Relaxed point defects in Y3TaN4 (Cmmm)

Each is one defect in a periodic cell, named by the atoms that it adds and removes. Nearby atoms may have rearranged, and its site needn't be the most stable one. Unless it was free, the lattice is the bulk crystal's, which may come from another functional.

One interstitial He atom (HeN8Ta2Y6), relaxed in r2SCAN with the lattice free:
17
Lattice="0 0 -6.7005 -6.7742 0 6.7005 -10.1613 4.7631 10.0508" pbc="T T T"
Y -5.023 2.349 -1.677
N -6.751 2.53 0.018
Y -8.445 2.324 1.673
Y -5.056 2.324 1.673
N -6.751 2.53 3.329
N -10.138 2.182 3.358
Y -10.138 4.651 3.413
He -6.751 1.087 5.024
Y -8.478 2.349 5.024
Y -10.138 4.651 6.635
N -10.138 2.182 6.69
Ta -13.525 4.684 6.732
N -15.017 4.692 8.374
N -12.033 4.692 8.374
Ta -13.525 4.684 10.016
N -15.081 4.699 11.724
N -11.969 4.699 11.724

One interstitial H atom (HN32Ta8Y24), relaxed in r2SCAN with the lattice free:
65
Lattice="-6.7401 0 -6.6815 6.7401 0 -6.6815 0 -9.4559 6.6815" pbc="T T T"
Ta -0.01 -4.735 -9.989
N 0.001 -2.523 -9.996
N 1.397 -4.785 -8.344
N -1.559 -4.731 -8.344
Y 1.718 -2.371 -8.344
Y -1.695 -2.348 -8.344
N 1.822 -0.009 -8.344
N 4.908 -0.009 -8.344
Y -0.012 -9.447 -6.67
N -0.017 -6.93 -6.681
Y -3.375 -4.723 -6.669
Ta -0.01 -4.735 -6.7
N 0.001 -2.523 -6.692
N -3.375 -2.196 -6.669
N 3.365 -2.101 -6.585
Ta 3.365 -0.002 -6.584
Y -1.685 -7.08 -4.998
Y 1.674 -7.08 -5.01
N -1.545 -4.726 -4.975
N 1.535 -4.726 -5.032
Y -5.068 -2.362 -5.009
Y -1.682 -2.362 -5.009
Y 1.672 -2.362 -4.998
Y 5.058 -2.362 -4.998
N -3.375 -2.101 -3.422
Ta -3.375 -0.002 -3.423
Y 0.001 -9.447 -3.337
N -3.375 -7.229 -3.336
N 3.365 -7.237 -3.347
N 0.007 -6.93 -3.326
Y -3.375 -4.737 -3.32
Ta 0 -4.735 -3.308
Y 3.365 -4.723 -3.338
N -0.011 -2.523 -3.315
N 3.365 -2.196 -3.338
N -4.916 -9.455 -1.663
N -1.834 -9.455 -1.663
Y -5.064 -7.11 -1.663
Y -1.686 -7.11 -1.663
Y 1.696 -7.106 -1.663
Y 5.033 -7.106 -1.663
N -1.408 -4.785 -1.663
N 1.549 -4.731 -1.663
H -3.375 -3.591 -1.663
Y -1.728 -2.371 -1.663
Y 1.685 -2.348 -1.663
Y 0.001 -9.447 0.011
N -3.375 -7.229 0.01
N 3.365 -7.237 0.022
N 0.007 -6.93 0
Y -3.375 -4.737 -0.005
Ta 0 -4.735 -0.018
N -0.011 -2.523 -0.011
Ta -3.375 -9.453 0.057
N -1.545 -4.726 1.649
N -4.927 -9.448 1.665
N -1.824 -9.448 1.665
N 1.813 -9.448 1.691
N 4.916 -9.448 1.691
Y -1.685 -7.08 1.672
Y 1.674 -7.08 1.684
N 1.535 -4.726 1.707
Ta 3.365 -9.453 3.299
Y -0.012 -9.447 3.345
N -0.017 -6.93 3.356

One interstitial F atom (FN32Ta8Y24), relaxed in r2SCAN with the lattice free:
65
Lattice="-6.7611 0 -6.7013 6.7611 0 -6.7014 0 -9.4883 6.7013" pbc="T T T"
Ta -0.016 -4.75 -10.009
N 0.001 -2.519 -10.025
N 1.313 -4.831 -8.37
N -1.563 -4.744 -8.369
Y -1.705 -2.341 -8.369
Y 1.674 -2.326 -8.369
N 1.807 -0.001 -8.369
N 4.959 -0.001 -8.369
Y 0.011 -9.464 -6.685
N -0.013 -6.96 -6.701
Ta -0.017 -4.75 -6.727
Y -3.377 -4.736 -6.706
N 0.001 -2.519 -6.713
N -3.378 -2.191 -6.689
Y 3.382 -4.842 -6.603
N 3.383 -2.033 -6.572
Y -1.672 -7.108 -5.024
Y 1.677 -7.108 -5.013
N -1.548 -4.748 -4.992
N 1.553 -4.748 -5.045
Y -5.077 -2.366 -5.024
Y -1.679 -2.366 -5.024
Y 1.684 -2.366 -5.013
Y 5.082 -2.366 -5.013
N -3.378 -2.033 -3.465
Y -0.006 -9.464 -3.352
N -3.378 -7.247 -3.356
N 3.383 -7.25 -3.358
Y -3.377 -4.842 -3.434
N 0.018 -6.96 -3.336
Ta 0.022 -4.75 -3.31
Y 3.383 -4.736 -3.331
N 0.004 -2.519 -3.324
N 3.383 -2.191 -3.348
N -4.921 -9.478 -1.668
N -1.835 -9.478 -1.668
Y -5.081 -7.128 -1.668
Y -1.674 -7.128 -1.668
Y 1.717 -7.139 -1.668
Y 5.05 -7.139 -1.668
N -1.307 -4.831 -1.667
N 1.568 -4.744 -1.668
F -3.378 -3.645 -1.668
Y -1.669 -2.326 -1.668
Y 1.711 -2.341 -1.668
Y -0.006 -9.464 0.016
N -3.378 -7.247 0.021
N 3.383 -7.25 0.023
N 0.018 -6.96 0.001
Ta 0.021 -4.75 -0.028
N 0.004 -2.519 -0.011
Ta -3.378 -9.472 0.057
Ta 3.383 -9.486 0.14
N -4.941 -9.476 1.67
N -1.815 -9.475 1.67
N 1.821 -9.475 1.696
N 4.946 -9.476 1.696
Y -1.672 -7.108 1.688
Y 1.677 -7.108 1.678
N -1.547 -4.748 1.655
N 1.553 -4.748 1.711
Ta -3.378 -9.486 3.226
Y 0.012 -9.464 3.35
Ta 3.383 -9.472 3.308
N -0.013 -6.96 3.365

One interstitial O atom (N32OTa8Y24), relaxed in r2SCAN with the lattice free:
65
Lattice="-6.7695 0 -6.6958 6.7672 0 -6.6933 0.0012 -9.498 6.6946" pbc="T T T"
Ta -0.015 -4.739 -10.025
N 0.002 -2.508 -10.034
N 1.237 -4.843 -8.381
N -1.588 -4.731 -8.381
Y 1.712 -2.366 -8.373
Y -1.699 -2.341 -8.374
Y -0.004 -9.464 -6.694
N -0.019 -6.968 -6.697
Y 3.382 -4.807 -6.652
Y -3.379 -4.717 -6.705
Ta -0.016 -4.736 -6.704
N 0.003 -2.508 -6.711
N -3.383 -2.171 -6.702
N 3.387 -1.983 -6.547
N 1.541 -4.732 -5.062
Y -1.68 -7.102 -5.025
Y 1.683 -7.102 -5.027
N -1.537 -4.732 -4.99
Y -5.083 -2.348 -5.034
Y -1.683 -2.345 -5.034
Y 1.686 -2.345 -5.019
Y 5.086 -2.348 -5.018
N -3.383 -1.983 -3.506
Y 0.008 -9.464 -3.359
N 3.386 -7.225 -3.367
N 0.022 -6.968 -3.355
Y -3.379 -4.807 -3.401
N 3.386 -2.171 -3.35
N -3.382 -7.256 -3.35
Ta 0.02 -4.736 -3.349
Y 3.383 -4.717 -3.347
N 0.001 -2.508 -3.341
N -4.934 -9.476 -1.68
N -1.83 -9.476 -1.679
N 1.835 -9.48 -1.68
N 4.938 -9.48 -1.677
Y -5.098 -7.123 -1.68
Y -1.666 -7.123 -1.68
Y 1.719 -7.113 -1.679
Y 5.054 -7.113 -1.678
N -1.233 -4.843 -1.671
N 1.592 -4.731 -1.672
O -3.382 -3.659 -1.68
Y -1.708 -2.366 -1.68
Y 1.702 -2.341 -1.679
Ta -3.381 -9.468 0.014
Y 0.01 -9.463 0.001
N -3.382 -7.256 -0.009
N 3.387 -7.225 0.01
N 0.023 -6.968 -0.004
Ta 0.018 -4.739 -0.028
N 0.001 -2.508 -0.019
Ta 3.389 -9.486 0.082
N -4.936 -9.463 1.644
N -1.826 -9.462 1.644
N -1.539 -4.732 1.627
N 1.832 -9.462 1.693
N 4.942 -9.463 1.692
Y -1.679 -7.1 1.666
Y 1.685 -7.1 1.67
N 1.544 -4.732 1.709
Ta -3.383 -9.486 3.255
Y -0.004 -9.463 3.336
Ta 3.387 -9.468 3.323
N -0.018 -6.968 3.341

One interstitial C atom (CN32Ta8Y24), relaxed in r2SCAN with the lattice free:
65
Lattice="-6.7235 0 -6.663 6.7235 0 -6.663 0 -9.5875 6.663" pbc="T T T"
N -0.008 -2.597 -10.013
Y -0.008 -0.022 -10.013
N -1.503 -4.778 -8.38
N 1.525 -4.826 -8.359
Y -1.666 -2.385 -8.355
N 1.787 -0.092 -8.436
Y 1.675 -2.457 -8.347
N -4.908 -0.008 -8.339
N -1.831 -0.008 -8.339
N -0.026 -7.08 -6.681
Ta 0.001 -4.777 -6.681
Y -3.37 -4.523 -6.681
N -0.001 -2.564 -6.681
N 3.354 -2.42 -6.681
N -3.369 -2.142 -6.681
Ta 3.354 -0.168 -6.681
Ta -3.369 -0.006 -6.681
Y 0.025 -0.041 -6.681
Y -1.702 -7.193 -5.028
Y 1.669 -7.211 -5.014
N -1.503 -4.778 -4.982
N 1.525 -4.826 -5.003
Y 1.675 -2.457 -5.015
Y 5.033 -2.457 -5.015
Y -5.073 -2.385 -5.007
Y -1.666 -2.385 -5.007
N -4.908 -0.008 -5.023
N -1.831 -0.008 -5.023
N 1.787 -0.092 -4.926
N 4.921 -0.092 -4.926
N -3.37 -7.371 -3.369
Y -3.37 -4.797 -3.358
N -3.369 -2.232 -3.363
Ta 3.354 -0.079 -3.366
N 3.354 -7.371 -3.33
N -0.008 -7.05 -3.35
Ta -0.008 -4.8 -3.35
Y 3.354 -4.797 -3.341
N -0.008 -2.597 -3.35
N 3.354 -2.232 -3.336
Ta -3.369 -0.079 -3.333
Y -0.008 -0.022 -3.35
N -1.803 -0.092 -1.773
Y -5.054 -7.211 -1.685
Y -1.685 -7.211 -1.685
Y 1.687 -7.193 -1.671
Y 5.021 -7.193 -1.671
N -1.54 -4.826 -1.696
N 1.487 -4.778 -1.717
Y -1.691 -2.457 -1.684
Y 1.65 -2.385 -1.693
C 3.354 -7.879 -0.018
N -3.37 -7.368 -0.018
N 0.011 -7.08 -0.018
N 3.354 -6.578 -0.018
Y -3.37 -4.84 -0.018
Ta -0.016 -4.777 -0.018
N -0.015 -2.564 -0.018
Y -0.04 -0.041 -0.018
Y -1.685 -7.211 1.649
Y 1.687 -7.193 1.635
N -1.54 -4.826 1.66
N 1.487 -4.778 1.68
N -0.008 -7.049 3.313
Ta -0.008 -4.8 3.313

One interstitial B atom (BN32Ta8Y24), relaxed in r2SCAN with the lattice free:
65
Lattice="-6.7942 0 -6.7525 6.7942 0 -6.7525 0 -9.4473 6.7524" pbc="T T T"
N -0.049 -2.595 -10.142
Y -0.169 -0.012 -10.148
Ta -3.416 -0.012 -9.995
N -1.581 -4.773 -8.446
N 1.498 -4.738 -8.446
Y -1.727 -2.404 -8.446
Y 1.68 -2.417 -8.446
N -4.959 -0.012 -8.446
N -1.87 -0.012 -8.446
B 1.564 -0.012 -8.446
N 2.974 -0.012 -8.446
Ta -3.416 -0.012 -6.897
N -0.036 -6.92 -6.757
Ta -0.042 -4.74 -6.759
Y 3.373 -4.73 -6.752
N -0.049 -2.595 -6.75
N -3.432 -2.253 -6.784
Y -6.741 -0.012 -6.751
N 3.369 -2.257 -6.689
Y -0.169 -0.012 -6.744
Ta 3.31 -0.012 -6.493
Y -1.732 -7.082 -5.052
Y 1.66 -7.079 -5.075
N -1.594 -4.735 -5.07
N 1.51 -4.735 -5.07
Y -5.135 -2.391 -5.075
Y -1.732 -2.389 -5.087
Y 1.66 -2.391 -5.064
Y 5.062 -2.389 -5.052
N -4.956 -0.012 -5.117
N 4.875 -0.012 -5.106
N -1.919 -0.012 -5.033
N 1.838 -0.012 -5.022
Ta -3.484 -0.012 -3.647
N 3.369 -7.213 -3.451
N -3.425 -2.257 -3.451
N -3.432 -7.218 -3.355
N -0.049 -6.875 -3.389
Y -3.421 -4.73 -3.387
Ta -0.042 -4.731 -3.381
Y 3.373 -4.741 -3.387
Ta 6.752 -4.74 -3.381
N -0.036 -2.55 -3.382
N 3.362 -2.253 -3.355
Y 0.053 -0.012 -3.388
Y 5.051 -7.195 -1.693
Y -5.124 -7.075 -1.693
Y -1.727 -7.066 -1.693
Y 1.68 -7.054 -1.693
N -1.581 -4.698 -1.693
N 1.498 -4.733 -1.693
Y 1.67 -2.396 -1.693
Y -1.743 -2.276 -1.693
N -1.328 -0.012 -1.693
N -3.432 -7.218 -0.032
N -0.049 -6.875 0.002
Ta -0.042 -4.731 -0.006
Y 3.373 -4.741 0
N -0.036 -2.55 -0.005
N 3.369 -7.213 0.064
Y -1.732 -7.082 1.665
Y 1.66 -7.079 1.688
N -1.594 -4.735 1.683
N 1.51 -4.735 1.683
N -0.036 -6.921 3.37

One interstitial P atom (N32PTa8Y24), relaxed in r2SCAN with the lattice free:
65
Lattice="-6.8003 0 -6.851 6.8003 0.0001 -6.851 6.8003 -9.4347 -0.0001" pbc="T T T"
Y 1.679 -2.422 -12.038
Y 5.129 -6.989 -11.948
N 3.407 -2.233 -10.494
Y 6.682 -9.425 -10.274
Y 3.402 -4.682 -10.278
N 3.396 -7.186 -10.237
N 6.81 -6.884 -10.247
N 0.01 -2.53 -10.247
Ta -0.017 -4.722 -10.135
Ta 6.783 -4.692 -10.135
Ta 3.411 -9.425 -10.047
N 1.818 -9.425 -8.569
N 4.996 -9.425 -8.569
N 8.144 -9.425 -8.569
P 9.88 -9.425 -8.569
Y 8.488 -7.081 -8.569
Y 1.702 -7.037 -8.569
Y 5.082 -7.029 -8.569
N -1.585 -4.755 -8.569
N 1.563 -4.686 -8.569
N 5.215 -4.659 -8.569
N 8.364 -4.728 -8.569
Y -1.718 -2.385 -8.569
Y 1.688 -2.334 -8.569
Y 5.036 -2.25 -8.569
Ta 3.411 -9.425 -7.092
Ta -0.017 -4.722 -7.003
Ta 6.783 -4.692 -7.003
Y 0.085 -9.425 -6.881
Y 6.682 -9.425 -6.865
N 3.396 -7.186 -6.901
N -0.021 -6.892 -6.89
N 6.81 -6.884 -6.892
Y 3.402 -4.682 -6.86
N 0.01 -2.531 -6.892
N 6.779 -2.522 -6.89
N -3.404 -2.228 -6.901
N 10.207 -7.181 -6.644
N 3.407 -2.233 -6.644
Ta 10.231 -9.425 -6.276
N 1.841 -9.425 -5.207
N 5.013 -9.425 -5.212
Y 1.679 -6.993 -5.187
Y 5.129 -6.989 -5.191
Y -1.671 -2.425 -5.191
N 8.641 -9.425 -5.08
N 11.813 -9.425 -5.075
Y 8.479 -6.993 -5.1
N -1.562 -4.707 -5.144
N 1.568 -4.707 -5.144
N 5.238 -4.707 -5.144
N 8.368 -4.707 -5.144
Y 1.679 -2.422 -5.1
Y 5.129 -2.425 -5.097
Ta 3.431 -9.425 -4.012
N 3.407 -7.181 -3.643
Y 6.886 -9.425 -3.406
N 6.779 -6.892 -3.398
Y 3.402 -4.733 -3.427
N -0.021 -2.522 -3.398
N 3.396 -2.228 -3.386
N 5.416 -9.425 -1.718
Y 5.036 -7.165 -1.718
Y 1.702 -2.377 -1.718
Y 3.402 -4.733 -0.009

One interstitial Zn atom (N32Ta8Y24Zn), relaxed in r2SCAN with the lattice free:
65
Lattice="-6.7943 0 -6.8188 6.7943 0.0001 -6.8188 6.7943 -9.4483 -0.0001" pbc="T T T"
Y 1.669 -2.41 -11.977
Y 5.125 -6.996 -11.9
N 5.093 -9.427 -11.836
N 3.397 -2.066 -10.331
Ta 3.397 -9.427 -10.237
Y 6.732 -9.427 -10.233
N 3.397 -7.16 -10.21
N 6.803 -6.898 -10.207
Y 3.397 -4.711 -10.224
N 0.008 -2.508 -10.207
Ta 0 -4.703 -10.097
Ta 6.794 -4.703 -10.097
N 1.864 -9.427 -8.529
N 4.93 -9.427 -8.529
N 8.321 -9.427 -8.529
Zn 10.192 -9.427 -8.529
Y 1.728 -7.067 -8.529
Y 5.066 -7.067 -8.529
Y 8.459 -7.071 -8.529
N -1.594 -4.717 -8.529
N 1.594 -4.689 -8.529
N 5.2 -4.689 -8.529
N 8.388 -4.717 -8.529
Y -1.728 -2.339 -8.529
Y 1.665 -2.335 -8.529
Y 5.129 -2.335 -8.529
Ta 0 -4.703 -6.96
Ta 6.794 -4.703 -6.96
N -0.008 -6.898 -6.85
N 6.803 -6.898 -6.85
N 0.008 -2.508 -6.85
N 6.786 -2.508 -6.85
Y 0.062 -9.427 -6.825
Ta 3.397 -9.427 -6.821
Y 6.732 -9.427 -6.825
N 3.397 -7.16 -6.848
Y -3.397 -4.695 -6.833
Y 3.397 -4.712 -6.833
N -3.397 -2.246 -6.848
N 10.192 -7.34 -6.727
N 3.397 -2.066 -6.727
Ta 10.192 -9.427 -6.122
N 1.702 -9.427 -5.222
N 5.093 -9.427 -5.222
Y 1.669 -6.996 -5.158
Y 5.125 -6.996 -5.158
Y -1.669 -2.41 -5.158
Y 8.464 -6.996 -5.081
N -1.553 -4.703 -5.119
N 1.553 -4.703 -5.12
N 5.241 -4.703 -5.12
N 8.347 -4.703 -5.12
Y 1.669 -2.41 -5.081
Y 5.125 -2.41 -5.081
N 8.496 -9.427 -5.017
Ta 3.397 -9.427 -4.117
N 3.397 -7.34 -3.512
Y 6.856 -9.427 -3.414
N 6.786 -6.898 -3.389
Y 3.397 -4.695 -3.406
N -0.008 -2.508 -3.389
N 3.397 -2.246 -3.391
N 5.268 -9.427 -1.71
Y 5.13 -7.071 -1.71
Y 1.728 -2.339 -1.71
